Relaxed crystal structures

AgScSe2 (P3m1), relaxed in r2SCANh:
{"group": "P3m1", "cell": {"a": 3.95, "c": 7.057}, "sites": [["Sc", "1a", 0, 0, 0], ["Se", "1b", "1/3", "2/3", 0.1993], ["Se", "1c", "2/3", "1/3", 0.7794], ["Ag", "1b", "1/3", "2/3", 0.5602]]}
